Relaxed crystal structures

Ge3As6S (P4/mmm), relaxed in r2SCAN+rVV10:
{"group": "P4/mmm", "cell": {"a": 3.832, "c": 13.797}, "sites": [["Ge", "1a", 0, 0, 0], ["Ge", "2h", 0.5, 0.5, 0.1805], ["As", "2g", 0, 0, 0.1859], ["As", "4i", 0, 0.5, 0.4105], ["S", "1c", 0.5, 0.5, 0]]}

GeAs2 (P-421m), no spin, relaxed in r2SCAN+rVV10:
{"group": "P-42_1m", "cell": {"a": 5.209, "c": 5.317}, "sites": [["Ge", "2a", 0, 0, 0], ["As", "4e", 0.1663, 0.6663, 0.2826]]}

Ge3As6S (C2/m), relaxed in r2SCAN+rVV10:
{"group": "C2/m", "cell": {"a": 21.624, "b": 3.629, "c": 12.552, "beta": 104.13}, "sites": [["Ge", "4i", 0.9702, 0, 0.1742], ["Ge", "4i", 0.3656, 0, 0.286], ["Ge", "4i", 0.6226, 0, 0.3051], ["As", "4i", 0.5361, 0, 0.1365], ["As", "4i", 0.9401, 0, 0.3499], ["As", "4i", 0.8747, 0, 0.0199], ["As", "4i", 0.3163, 0, 0.085], ["As", "4i", 0.7246, 0, 0.2484], ["As", "4i", 0.2751, 0, 0.3757], ["S", "4i", 0.1177, 0, 0.4144]]}

Ge3As6S (C2/m), relaxed in r2SCAN+rVV10:
{"group": "C2/m", "cell": {"a": 20.293, "b": 3.619, "c": 14.855, "beta": 116.49}, "sites": [["Ge", "4i", 0.1199, 0, 0.1926], ["Ge", "4i", 0.7714, 0, 0.217], ["Ge", "4i", 0.5641, 0, 0.3688], ["As", "4i", 0.5414, 0, 0.1923], ["As", "4i", 0.2504, 0, 0.3102], ["As", "4i", 0.1028, 0, 0.0186], ["As", "4i", 0.6887, 0, 0.0316], ["As", "4i", 0.4419, 0, 0.3669], ["As", "4i", 0.8999, 0, 0.2385], ["S", "4i", 0.1298, 0, 0.4578]]}

Ge3As6S (C2/m), relaxed in r2SCAN+rVV10:
{"group": "C2/m", "cell": {"a": 99.198, "b": 3.647, "c": 10.477, "beta": 91.47}, "sites": [["Ge", "4i", 0.0216, 0, 0.9186], ["Ge", "4i", 0.0541, 0, 0.4267], ["Ge", "4i", 0.5404, 0, 0.7048], ["Ge", "4i", 0.5353, 0, 0.2036], ["Ge", "4i", 0.129, 0, 0.1118], ["Ge", "4i", 0.0977, 0, 0.6077], ["Ge", "4i", 0.6107, 0, 0.3267], ["Ge", "4i", 0.6165, 0, 0.8297], ["Ge", "4i", 0.1727, 0, 0.7274], ["Ge", "4i", 0.6867, 0, 0.2332], ["Ge", "4i", 0.2202, 0, 0.7431], ["Ge", "4i", 0.733, 0, 0.246], ["As", "4i", 0.5155, 0, 0.0579], ["As", "4i", 0.5602, 0, 0.5689], ["As", "4i", 0.0449, 0, 0.8532], ["As", "4i", 0.0308, 0, 0.3498], ["As", "4i", 0.0065, 0, 0.7288], ["As", "4i", 0.0692, 0, 0.2443], ["As", "4i", 0.517, 0, 0.607], ["As", "4i", 0.5587, 0, 0.1171], ["As", "4i", 0.636, 0, 0.9774], ["As", "4i", 0.5913, 0, 0.4668], ["As", "4i", 0.1058, 0, 0.1796], ["As", "4i", 0.121, 0, 0.6837], ["As", "4i", 0.1444, 0, 0.2984], ["As", "4i", 0.0825, 0, 0.7901], ["As", "4i", 0.6342, 0, 0.4228], ["As", "4i", 0.5931, 0, 0.9165], ["As", "4i", 0.186, 0, 0.9354], ["As", "4i", 0.187, 0, 0.5323], ["As", "4i", 0.6726, 0, 0.0321], ["As", "4i", 0.6733, 0, 0.4314], ["As", "4i", 0.2336, 0, 0.9487], ["As", "4i", 0.2335, 0, 0.5433], ["As", "4i", 0.7197, 0, 0.0394], ["As", "4i", 0.7196, 0, 0.4456], ["S", "4i", 0.6586, 0, 0.7183], ["S", "4i", 0.2009, 0, 0.234], ["S", "4i", 0.7059, 0, 0.7399], ["S", "4i", 0.2472, 0, 0.2497]]}

Ge3As6S (P21/c), relaxed in r2SCAN+rVV10:
{"group": "P2_1/c", "cell": {"a": 5.454, "b": 24.834, "c": 7.187, "beta": 89.84}, "sites": [["Ge", "4e", 0.1435, 0.1038, 0.8889], ["Ge", "4e", 0.148, 0.2499, 0.8731], ["Ge", "4e", 0.1335, 0.3958, 0.863], ["As", "4e", 0.426, 0.2779, 0.1226], ["As", "4e", 0.4152, 0.3773, 0.1233], ["As", "4e", 0.8562, 0.321, 0.7932], ["As", "4e", 0.8607, 0.178, 0.954], ["As", "4e", 0.8848, 0.0219, 0.8721], ["As", "4e", 0.8732, 0.4784, 0.8785], ["S", "4e", 0.4076, 0.0968, 0.1286]]}

Ge3As6S (Cm), relaxed in r2SCAN+rVV10:
{"group": "Cm", "cell": {"a": 36.752, "b": 3.62, "c": 7.544, "beta": 92.72}, "sites": [["Ge", "2a", 0.0543, 0, 0.235], ["Ge", "2a", 0.493, 0, 0.9721], ["Ge", "2a", 0.6399, 0, 0.1425], ["Ge", "2a", 0.2035, 0, 0.9288], ["Ge", "2a", 0.858, 0, 0.6992], ["Ge", "2a", 0.2954, 0, 0.4501], ["As", "2a", 1.0009, 0, 0.4186], ["As", "2a", 0.4659, 0, 0.2692], ["As", "2a", 0.0349, 0, 0.9191], ["As", "2a", 0.5915, 0, 0.3532], ["As", "2a", 0.1808, 0, 0.228], ["As", "2a", 0.617, 0, 0.8239], ["As", "2a", 0.1536, 0, 0.7012], ["As", "2a", 0.4416, 0, 0.7506], ["As", "2a", 0.9106, 0, 0.9122], ["As", "2a", 0.8821, 0, 0.3945], ["As", "2a", 0.3463, 0, 0.2503], ["As", "2a", 0.317, 0, 0.7626], ["S", "2a", 0.7394, 0, 0.8822], ["S", "2a", 0.7596, 0, 0.3856]]}

Ge3As6S (P2/m), relaxed in r2SCAN+rVV10:
{"group": "P2/m", "cell": {"a": 35.105, "b": 3.617, "c": 8.049, "beta": 98.01}, "sites": [["Ge", "2m", 0.3006, 0, 0.6641], ["Ge", "2n", 0.2257, 0.5, 0.784], ["Ge", "2n", 0.3865, 0.5, 0.8873], ["Ge", "2m", 0.4492, 0, 0.1621], ["Ge", "2m", 0.112, 0, 0.1716], ["Ge", "2n", 0.0358, 0.5, 0.2772], ["As", "2m", 0.2559, 0, 0.4019], ["As", "2n", 0.2131, 0.5, 0.4706], ["As", "2m", 0.2662, 0, 0.9079], ["As", "2n", 0.3435, 0.5, 0.6228], ["As", "2m", 0.431, 0, 0.859], ["As", "2n", 0.3561, 0.5, 0.152], ["As", "2m", 0.3925, 0, 0.3093], ["As", "2n", 0.1611, 0.5, 0.8747], ["As", "2m", 0.1767, 0, 0.0837], ["As", "2m", 0.1208, 0, 0.4855], ["As", "2n", 0.0774, 0.5, 0.5493], ["As", "2n", 0.0727, 0.5, 0.0415], ["S", "2n", 0.486, 0.5, 0.2519], ["S", "2m", 0.9957, 0, 0.2566]]}

Ge3As6S (C2/m), relaxed in r2SCAN+rVV10:
{"group": "C2/m", "cell": {"a": 27.506, "b": 3.62, "c": 20.788, "beta": 105.14}, "sites": [["Ge", "4i", 0.8377, 0, 0.7739], ["Ge", "4i", 0.4348, 0, 0.7425], ["Ge", "4i", 0.3339, 0, 0.9277], ["Ge", "4i", 0.8567, 0, 0.0736], ["Ge", "4i", 0.0668, 0, 0.6009], ["Ge", "4i", 0.6626, 0, 0.5649], ["As", "4i", 0.8138, 0, 0.6517], ["As", "4i", 0.3694, 0, 0.6338], ["As", "4i", 0.9293, 0, 0.8175], ["As", "4i", 0.2924, 0, 0.8089], ["As", "4i", 0.792, 0, 0.9689], ["As", "4i", 0.4285, 0, 0.9713], ["As", "4i", 0.9411, 0, 0.0545], ["As", "4i", 0.5174, 0, 0.7173], ["As", "4i", -0.0125, 0, 0.6339], ["As", "4i", 0.1352, 0, 0.7071], ["As", "4i", 0.6897, 0, 0.6868], ["As", "4i", 0.5703, 0, 0.5248], ["S", "4i", 0.3494, 0, 0.1374], ["S", "4i", 0.1976, 0, 0.5271]]}

Ge3As6S (C2/m), relaxed in r2SCAN+rVV10:
{"group": "C2/m", "cell": {"a": 29.317, "b": 3.621, "c": 20.596, "beta": 115.43}, "sites": [["Ge", "4i", 0.8528, 0, 0.0615], ["Ge", "4i", 0.4512, 0, 0.1862], ["Ge", "4i", 0.3291, 0, 0.89], ["Ge", "4i", 0.8332, 0, 0.7514], ["Ge", "4i", 0.0724, 0, 0.464], ["Ge", "4i", 0.6584, 0, 0.6038], ["As", "4i", 0.83, 0, 0.1625], ["As", "4i", 0.386, 0, 0.2337], ["As", "4i", 0.9448, 0, 0.1042], ["As", "4i", 0.3034, 0, -0.0126], ["As", "4i", 0.7798, 0, 0.8142], ["As", "4i", 0.4214, 0, 0.9167], ["As", "4i", 0.9231, 0, 0.8365], ["As", "4i", 0.5327, 0, 0.2953], ["As", "4i", -0.0008, 0, 0.3463], ["As", "4i", 0.151, 0, 0.4444], ["As", "4i", 0.7008, 0, 0.5244], ["As", "4i", 0.5663, 0, 0.5382], ["S", "4i", 0.3183, 0, 0.6777], ["S", "4i", 0.1847, 0, 0.678]]}

Ge3As6S (C2/m), relaxed in r2SCAN+rVV10:
{"group": "C2/m", "cell": {"a": 21.79, "b": 3.627, "c": 15.772, "beta": 130.11}, "sites": [["Ge", "4i", 0.0294, 0, 0.1802], ["Ge", "4i", 0.4574, 0, 0.2857], ["Ge", "4i", 0.7232, 0, 0.3073], ["As", "4i", 0.5811, 0, 0.1404], ["As", "4i", 0.053, 0, 0.3548], ["As", "4i", 0.8841, 0, 0.0212], ["As", "4i", 0.3443, 0, 0.0824], ["As", "4i", 0.8026, 0, 0.2447], ["As", "4i", 0.3951, 0, 0.3726], ["S", "4i", 0.2569, 0, 0.4178]]}

Ge3As6S (P21/m), relaxed in r2SCAN+rVV10:
{"group": "P2_1/m", "cell": {"a": 14.651, "b": 3.616, "c": 21.113, "beta": 114.88}, "sites": [["Ge", "2e", 0.7226, 0.25, 0.093], ["Ge", "2e", 0.9219, 0.75, 0.2073], ["Ge", "2e", 0.6745, 0.75, 0.9278], ["Ge", "2e", 0.6922, 0.25, 0.795], ["Ge", "2e", 0.1646, 0.25, 0.4726], ["Ge", "2e", 0.3329, 0.75, 0.6077], ["As", "2e", 0.6842, 0.25, 0.1951], ["As", "2e", 0.7988, 0.75, 0.261], ["As", "2e", 0.9043, 0.25, 0.1267], ["As", "2e", 0.622, 0.75, 1.0227], ["As", "2e", 0.5794, 0.25, 0.8527], ["As", "2e", 0.8597, 0.75, 0.9569], ["As", "2e", 0.8691, 0.25, 0.8808], ["As", "2e", 0.089, 0.75, 0.308], ["As", "2e", 0.022, 0.25, 0.3579], ["As", "2e", 0.3199, 0.25, 0.4517], ["As", "2e", 0.4171, 0.75, 0.53], ["As", "2e", 0.1492, 0.75, 0.5441], ["S", "2e", 0.6664, 0.75, 0.7235], ["S", "2e", 0.3912, 0.25, 0.6792]]}
